Relaxed crystal structures

Ca7Tl2N2Te (Cmmm), relaxed in r2SCAN+rVV10:
{"group": "Cmmm", "cell": {"a": 4.822, "b": 23.64, "c": 4.923}, "sites": [["Ca", "2a", 0, 0, 0], ["Ca", "4i", 0, 0.2021, 0], ["Ca", "4i", 0, 0.3937, 0], ["Ca", "4j", 0, 0.1074, 0.5], ["Tl", "4j", 0, 0.295, 0.5], ["N", "4i", 0, 0.0998, 0], ["Te", "2c", 0.5, 0, 0.5]]}

Ca2Tl6N (P-3m1), relaxed in r2SCAN+rVV10:
{"group": "P-3m1", "cell": {"a": 3.537, "c": 21.534}, "sites": [["N", "1a", 0, 0, 0], ["Ca", "2d", "1/3", "2/3", 0.058], ["Tl", "2d", "2/3", "1/3", 0.189], ["Tl", "2d", "1/3", "2/3", 0.3112], ["Tl", "2d", "2/3", "1/3", 0.4358]]}

Ca2Tl2N (P-3m1), relaxed in r2SCAN+rVV10:
{"group": "P-3m1", "cell": {"a": 3.539, "c": 10.677}, "sites": [["N", "1a", 0, 0, 0], ["Ca", "2d", "1/3", "2/3", 0.1168], ["Tl", "2d", "2/3", "1/3", 0.3781]]}

Ca2Tl8N (P-3m1), relaxed in r2SCAN+rVV10:
{"group": "P-3m1", "cell": {"a": 3.556, "c": 26.574}, "sites": [["N", "1a", 0, 0, 0], ["Ca", "2d", "1/3", "2/3", 0.0468], ["Tl", "2d", "2/3", "1/3", 0.1512], ["Tl", "2d", "1/3", "2/3", 0.2479], ["Tl", "2d", "2/3", "1/3", 0.3475], ["Tl", "2d", "1/3", "2/3", 0.4492]]}

Ca2Tl9N (P-3m1), relaxed in r2SCAN+rVV10:
{"group": "P-3m1", "cell": {"a": 3.562, "c": 29.144}, "sites": [["N", "1a", 0, 0, 0], ["Ca", "2d", "1/3", "2/3", 0.0427], ["Tl", "2d", "2/3", "1/3", 0.1383], ["Tl", "2d", "1/3", "2/3", 0.2258], ["Tl", "2d", "2/3", "1/3", 0.3154], ["Tl", "2d", "1/3", "2/3", 0.4079], ["Tl", "1b", 0, 0, 0.5]]}

Ca2Tl5N (P-3m1), relaxed in r2SCAN+rVV10:
{"group": "P-3m1", "cell": {"a": 3.556, "c": 37.116}, "sites": [["Tl", "2d", "1/3", "2/3", 0.0341], ["Ca", "2d", "2/3", "1/3", 0.1082], ["N", "2c", 0, 0, 0.1425], ["Ca", "2d", "1/3", "2/3", 0.1752], ["Tl", "2d", "2/3", "1/3", 0.2506], ["Tl", "2d", "1/3", "2/3", 0.3202], ["Tl", "2d", "2/3", "1/3", 0.391], ["Tl", "2d", "1/3", "2/3", 0.4638]]}
